Relaxed structures: SrZrO3/La0.5Y0.5LuO3 on SrZr0.25Sn0.75O3(001)

Each layer is strained to the substrate's lattice, and an alloy is one ordered cell. In a superlattice, the layers' middles were held while the interfaces relaxed.

A superlattice of the two layers (La5Lu11O72Sr13Y6Zr13), relaxed in r2SCAN:
120
Lattice="5.745 0 0 0 5.745 0 0 0 50.077" pbc="T T T"
Lu 0.023 0.012 0.034
Zr 2.809 2.907 0.031
O 4.036 1.293 0.587
O 4.575 4.005 0.568
Y 5.66 2.597 2.012
O 2.11 3.121 2.089
La 2.913 5.508 2.102
O 0.611 0.404 2.151
O 4.664 3.939 3.5
O 3.912 1.058 3.732
Lu 5.719 -0.001 4.232
Lu 2.903 2.882 4.23
O 1.724 4.596 4.783
O 1.101 1.776 4.855
La 2.792 0.286 6.303
O 3.714 2.616 6.316
Y 0.147 3.16 6.318
O 5.069 5.327 6.324
O 1.096 1.783 7.777
O 1.75 4.618 7.854
Lu 0 0 8.422
Lu 2.873 2.873 8.422
O 3.995 1.127 8.991
O 4.649 3.962 9.068
O 0.664 0.408 10.528
Y 5.618 2.586 10.528
O 2.04 3.138 10.528
La 2.945 5.465 10.528
O 4.649 3.962 11.988
O 3.995 1.127 12.065
Lu 0 0 12.634
Lu 2.873 2.873 12.634
O 1.75 4.618 13.202
O 1.096 1.783 13.279
La 2.8 0.28 14.739
O 3.705 2.607 14.739
Y 0.127 3.159 14.739
O 5.081 5.337 14.739
O 1.1 1.775 16.192
O 1.742 4.615 16.278
Lu 0 0.004 16.859
Lu 2.859 2.873 16.859
O 3.999 1.138 17.435
O 4.629 3.976 17.531
O 0.663 0.414 18.971
Y 5.579 2.592 19.002
O 2.011 3.144 18.967
La 2.953 5.465 18.966
O 3.989 1.147 20.494
O 4.591 3.982 20.466
Lu 0.002 0.011 21.07
Lu 2.814 2.86 21.077
O 1.048 1.782 21.731
O 1.616 4.511 21.704
Y 0.138 3.205 23.137
Sr 2.789 0.238 23.169
O 3.635 2.727 23.221
O 5.178 5.415 23.23
O 1.118 1.745 24.746
O 1.582 4.475 24.816
Zr 5.694 0.033 25.191
Zr 2.922 2.886 25.19
O 4.01 1.169 25.591
O 4.505 4.097 25.643
O 0.43 0.127 27.274
Sr 5.725 2.713 27.305
O 2.456 2.954 27.281
Sr 2.911 5.552 27.336
O 4.079 1.2 29.064
O 4.547 4.077 29.052
Zr 0.01 0.002 29.356
Zr 2.873 2.865 29.355
O 1.2 1.679 29.68
O 1.683 4.552 29.66
Sr 2.847 0.166 31.439
O 3.271 2.778 31.437
Sr 0.03 3.042 31.44
O 5.353 5.646 31.435
O 1.196 1.677 33.206
O 1.677 4.55 33.206
Zr 0 0 33.514
Zr 2.873 2.873 33.514
O 4.068 1.195 33.821
O 4.549 4.068 33.821
O 0.402 0.098 35.584
Sr 5.715 2.702 35.584
O 2.471 2.971 35.584
Sr 2.902 5.575 35.584
O 4.068 1.195 37.347
O 4.549 4.068 37.347
Zr 0 0 37.655
Zr 2.873 2.873 37.655
O 1.196 1.677 37.962
O 1.677 4.55 37.962
Sr 2.843 0.17 39.725
O 3.274 2.774 39.725
Sr 0.03 3.043 39.725
O 5.343 5.647 39.725
O 1.192 1.68 41.487
O 1.674 4.552 41.489
Zr 5.741 0.002 41.798
Zr 2.868 2.875 41.793
O 4.062 1.198 42.1
O 4.543 4.07 42.102
O 0.393 0.105 43.861
Sr 5.706 2.706 43.86
O 2.462 2.972 43.868
Sr 2.89 5.582 43.859
O 4.057 1.21 45.624
O 4.533 4.073 45.618
Zr 5.726 0.01 45.946
Zr 2.86 2.886 45.932
O 1.19 1.683 46.244
O 1.666 4.554 46.236
Sr 2.836 0.199 47.948
O 3.266 2.771 48.041
Sr 5.744 3.064 47.966
O 5.304 5.631 47.977
O 1.084 1.893 49.809
O 1.894 4.727 49.825
